Relaxed structures from a DFT study of Ga on In's site next to interstitial O in In2O3 (Ia-3)

They can include metastable forms, forms that only their symmetry keeps from distorting, and reference structures, such as a clean host or a free molecule. Many lattices were held, and may come from another functional. Learned potentials proposed many of the starting structures, and made any amorphous part.

A supercell with the defect (1 Ga, 31 In and 49 O atoms, charge +2), relaxed in HSE06:
81
Lattice="0 10.157 0 0 0 -10.157 -10.157 0 0" pbc="T T T"
In -7.62 2.906 -10.155
In -7.618 7.957 -10.151
In -0.013 5.078 -10.147
In -5.058 10.142 -10.128
O -6.497 1.364 -9.22
O -3.654 3.732 -9.183
O -8.739 6.434 -9.162
O -1.424 8.805 -9.19
O -0.987 1.414 -8.838
O -9.188 3.66 -8.831
O -4.104 6.493 -8.826
O -8.837 9.193 -8.791
O -3.752 0.964 -8.72
O -6.409 4.126 -8.718
O -1.327 6.06 -8.709
O -6.097 8.761 -8.66
In -5.074 2.542 -7.964
In -10.142 7.623 -7.937
In -7.365 0.118 -7.712
In -7.972 5.06 -7.658
In -2.875 5.06 -7.637
In -2.221 10.137 -7.65
In -0.032 2.558 -7.318
In -5.036 7.572 -7.288
O -8.861 1.018 -6.528
O -1.344 4.099 -6.517
O -3.808 9.162 -6.491
O -6.069 1.401 -6.442
O -4.099 3.638 -6.413
O -6.434 6.081 -6.447
O -0.988 8.739 -6.423
O -9.103 6.497 -6.344
O -1.487 1.351 -6.1
O -8.723 3.767 -6.051
O -3.65 6.401 -6.054
O -6.719 9.025 -5.834
In -4.996 0.099 -5.059
In -0.083 0.104 -5.126
In -7.623 2.201 -5.079
In -2.532 2.884 -5.072
In -0.05 5.053 -5.1
Ga -7.608 6.581 -5.072
In -2.534 7.947 -5.079
In -5.006 5.024 -5.049
O -7.322 8.454 -4.694
O -8.525 9.04 -4.259
O -3.595 1.337 -4.07
O -6.502 3.723 -4.105
O -1.411 6.412 -4.097
O -6.07 6.385 -3.764
O -9.19 1.414 -3.737
O -0.967 3.656 -3.743
O -8.777 6.079 -3.688
O -4.087 8.726 -3.741
O -1.246 9.17 -3.675
O -6.387 0.99 -3.638
O -3.718 4.075 -3.627
In -0.025 7.578 -2.86
In -5.056 2.533 -2.845
In -7.246 5.036 -2.488
In -2.198 5.061 -2.516
In -2.862 10.129 -2.516
In -7.898 0.115 -2.442
In -0.009 2.546 -2.196
In -5.094 7.608 -2.22
O -9.151 8.749 -1.453
O -1.335 0.963 -1.446
O -8.823 4.124 -1.43
O -3.742 6.053 -1.437
O -6.41 9.186 -1.36
O -4.095 1.404 -1.325
O -6.04 3.643 -1.317
O -0.97 6.492 -1.327
O -1.421 3.732 -0.969
O -6.495 6.43 -0.972
O -3.663 8.8 -0.969
O -8.753 1.369 -0.943
In -2.542 2.192 -0.004
In -5.062 5.074 -0.006
In -2.539 7.269 0.001
In -0.032 10.144 -0.033

A supercell with the defect (1 Ga, 31 In and 49 O atoms, charge +2), relaxed in PBEsol:
81
Lattice="0 10.157 0 0 0 -10.157 -10.157 0 0" pbc="T T T"
In -7.62 2.912 -10.154
In -7.619 7.96 -10.152
In -0.014 5.082 -10.147
In -5.058 10.14 -10.129
O -6.494 1.366 -9.227
O -3.655 3.733 -9.19
O -8.741 6.435 -9.164
O -1.422 8.802 -9.192
O -0.982 1.412 -8.835
O -9.193 3.66 -8.828
O -4.111 6.496 -8.822
O -8.836 9.197 -8.785
O -3.75 0.964 -8.723
O -6.411 4.13 -8.722
O -1.33 6.06 -8.711
O -6.096 8.763 -8.668
In -5.074 2.545 -7.971
In -10.141 7.625 -7.938
In -7.36 0.119 -7.711
In -7.975 5.062 -7.657
In -2.218 10.137 -7.651
In -2.88 5.064 -7.638
In -0.031 2.557 -7.313
In -5.048 7.576 -7.278
O -8.856 1.011 -6.516
O -1.347 4.106 -6.516
O -6.433 6.066 -6.452
O -3.801 9.165 -6.496
O -6.067 1.406 -6.447
O -4.101 3.64 -6.418
O -0.984 8.743 -6.421
O -9.102 6.509 -6.343
O -1.485 1.356 -6.1
O -8.727 3.764 -6.05
O -3.654 6.405 -6.049
O -6.692 8.999 -5.861
In -4.994 0.101 -5.069
In -0.084 0.104 -5.119
In -7.623 2.201 -5.078
In -2.531 2.891 -5.073
In -5.008 5.025 -5.051
In -0.047 5.058 -5.1
Ga -7.609 6.587 -5.074
In -2.534 7.952 -5.08
O -7.288 8.455 -4.658
O -8.548 9.019 -4.237
O -3.594 1.343 -4.073
O -6.501 3.725 -4.108
O -1.409 6.417 -4.103
O -6.069 6.399 -3.767
O -6.394 0.984 -3.651
O -9.193 1.416 -3.732
O -0.963 3.66 -3.741
O -8.777 6.069 -3.685
O -4.091 8.732 -3.744
O -1.25 9.176 -3.671
O -3.717 4.08 -3.628
In -5.058 2.531 -2.852
In -0.014 7.583 -2.87
In -7.245 5.037 -2.489
In -2.193 5.065 -2.517
In -2.866 10.129 -2.517
In -7.905 0.117 -2.443
In -0.01 2.549 -2.191
In -5.094 7.611 -2.22
O -1.338 0.963 -1.444
O -8.823 4.128 -1.426
O -3.741 6.053 -1.438
O -9.154 8.75 -1.442
O -6.412 9.188 -1.368
O -4.101 1.4 -1.329
O -6.036 3.643 -1.32
O -0.964 6.496 -1.333
O -1.421 3.734 -0.964
O -6.495 6.432 -0.972
O -3.665 8.798 -0.967
O -8.757 1.371 -0.934
In -2.543 2.189 -0.005
In -5.062 5.077 -0.008
In -2.539 7.266 0
In -0.033 10.142 -0.032

A supercell with the defect (1 Ga, 31 In and 49 O atoms, charge +2), relaxed in RPBE:
81
Lattice="0 10.157 0 0 0 -10.157 -10.157 0 0" pbc="T T T"
In -7.62 2.916 -10.153
In -7.618 7.963 -10.151
In -0.013 5.084 -10.143
In -5.058 10.135 -10.127
O -6.501 1.362 -9.236
O -3.643 3.74 -9.196
O -8.729 6.432 -9.167
O -1.432 8.806 -9.195
O -0.976 1.421 -8.843
O -9.195 3.652 -8.83
O -4.118 6.51 -8.828
O -8.844 9.202 -8.772
O -3.756 0.961 -8.713
O -6.402 4.138 -8.712
O -1.322 6.059 -8.695
O -6.097 8.755 -8.675
In -5.074 2.547 -7.975
In -10.137 7.628 -7.932
In -7.363 0.122 -7.712
In -7.974 5.065 -7.655
In -2.216 10.136 -7.653
In -2.883 5.066 -7.638
In -0.034 2.559 -7.312
In -5.056 7.574 -7.273
O -8.864 1.007 -6.52
O -1.34 4.116 -6.525
O -6.426 6.055 -6.461
O -3.805 9.168 -6.514
O -6.068 1.416 -6.446
O -4.104 3.626 -6.413
O -0.979 8.736 -6.411
O -9.1 6.54 -6.331
O -1.5 1.354 -6.1
O -8.716 3.775 -6.045
O -3.642 6.4 -6.045
O -6.699 8.966 -5.892
In -4.993 0.101 -5.085
In -0.091 0.109 -5.114
In -7.626 2.203 -5.079
In -2.528 2.897 -5.07
In -5.005 5.023 -5.051
In -0.044 5.066 -5.101
Ga -7.601 6.593 -5.069
In -2.535 7.953 -5.08
O -7.266 8.474 -4.628
O -8.574 8.993 -4.24
O -3.583 1.336 -4.08
O -6.51 3.731 -4.112
O -1.419 6.414 -4.105
O -6.055 6.409 -3.769
O -4.101 8.724 -3.758
O -6.39 0.974 -3.652
O -9.195 1.426 -3.734
O -0.953 3.653 -3.746
O -8.777 6.062 -3.67
O -1.247 9.181 -3.656
O -3.72 4.083 -3.614
In -5.059 2.527 -2.856
In -0.007 7.583 -2.874
In -7.242 5.036 -2.487
In -2.189 5.068 -2.516
In -2.87 10.127 -2.52
In -7.909 0.118 -2.444
In -0.01 2.551 -2.186
In -5.095 7.614 -2.222
O -1.335 0.961 -1.458
O -3.745 6.051 -1.451
O -8.83 4.135 -1.435
O -9.153 8.742 -1.435
O -6.407 9.193 -1.383
O -4.108 1.406 -1.325
O -6.031 3.63 -1.316
O -0.956 6.511 -1.326
O -1.432 3.741 -0.957
O -6.505 6.428 -0.966
O -3.655 8.801 -0.965
O -8.75 1.368 -0.925
In -2.544 2.187 -0.007
In -5.061 5.079 -0.01
In -2.539 7.264 0.001
In -0.036 10.138 -0.036

A supercell with the defect (1 Ga, 31 In and 49 O atoms, charge +2), relaxed in r2SCAN:
81
Lattice="0 10.157 0 0 0 -10.157 -10.157 0 0" pbc="T T T"
In -7.62 2.91 -10.154
In -7.619 7.961 -10.152
In -0.012 5.082 -10.146
In -5.059 10.14 -10.129
O -6.495 1.365 -9.227
O -3.652 3.734 -9.192
O -8.738 6.436 -9.165
O -1.423 8.803 -9.194
O -0.979 1.416 -8.837
O -9.192 3.66 -8.828
O -4.112 6.498 -8.824
O -8.837 9.2 -8.783
O -3.751 0.96 -8.723
O -6.409 4.132 -8.72
O -1.327 6.058 -8.707
O -6.096 8.759 -8.668
In -5.073 2.543 -7.97
In -10.138 7.626 -7.934
In -7.363 0.119 -7.711
In -7.971 5.064 -7.656
In -2.219 10.137 -7.652
In -2.878 5.064 -7.638
In -0.032 2.56 -7.314
In -5.047 7.575 -7.28
O -8.859 1.009 -6.518
O -1.345 4.112 -6.515
O -6.431 6.067 -6.451
O -3.805 9.168 -6.499
O -6.066 1.404 -6.447
O -4.104 3.637 -6.417
O -0.986 8.74 -6.42
O -9.093 6.518 -6.336
O -1.488 1.356 -6.099
O -8.726 3.768 -6.048
O -3.651 6.404 -6.047
O -6.705 8.988 -5.867
In -4.999 0.096 -5.069
In -0.086 0.106 -5.12
In -7.625 2.203 -5.08
In -2.531 2.89 -5.073
In -5.007 5.024 -5.052
In -0.045 5.061 -5.098
Ga -7.6 6.594 -5.068
In -2.535 7.95 -5.08
O -7.288 8.463 -4.645
O -8.564 9.009 -4.246
O -3.597 1.34 -4.078
O -6.502 3.723 -4.11
O -1.41 6.417 -4.104
O -6.064 6.396 -3.767
O -6.395 0.979 -3.652
O -9.194 1.417 -3.732
O -0.959 3.658 -3.742
O -8.773 6.07 -3.681
O -4.094 8.728 -3.747
O -1.25 9.179 -3.668
O -3.716 4.08 -3.628
In -5.059 2.531 -2.853
In -0.015 7.583 -2.868
In -7.246 5.037 -2.488
In -2.194 5.064 -2.517
In -2.866 10.13 -2.518
In -7.905 0.115 -2.445
In -0.01 2.548 -2.191
In -5.094 7.61 -2.221
O -1.339 0.961 -1.445
O -8.824 4.131 -1.429
O -3.741 6.05 -1.439
O -9.154 8.748 -1.443
O -6.411 9.192 -1.371
O -4.104 1.405 -1.328
O -6.035 3.642 -1.32
O -0.962 6.498 -1.33
O -1.422 3.735 -0.962
O -6.498 6.432 -0.969
O -3.663 8.799 -0.966
O -8.754 1.371 -0.935
In -2.543 2.19 -0.006
In -5.062 5.077 -0.008
In -2.538 7.268 0
In -0.032 10.143 -0.032
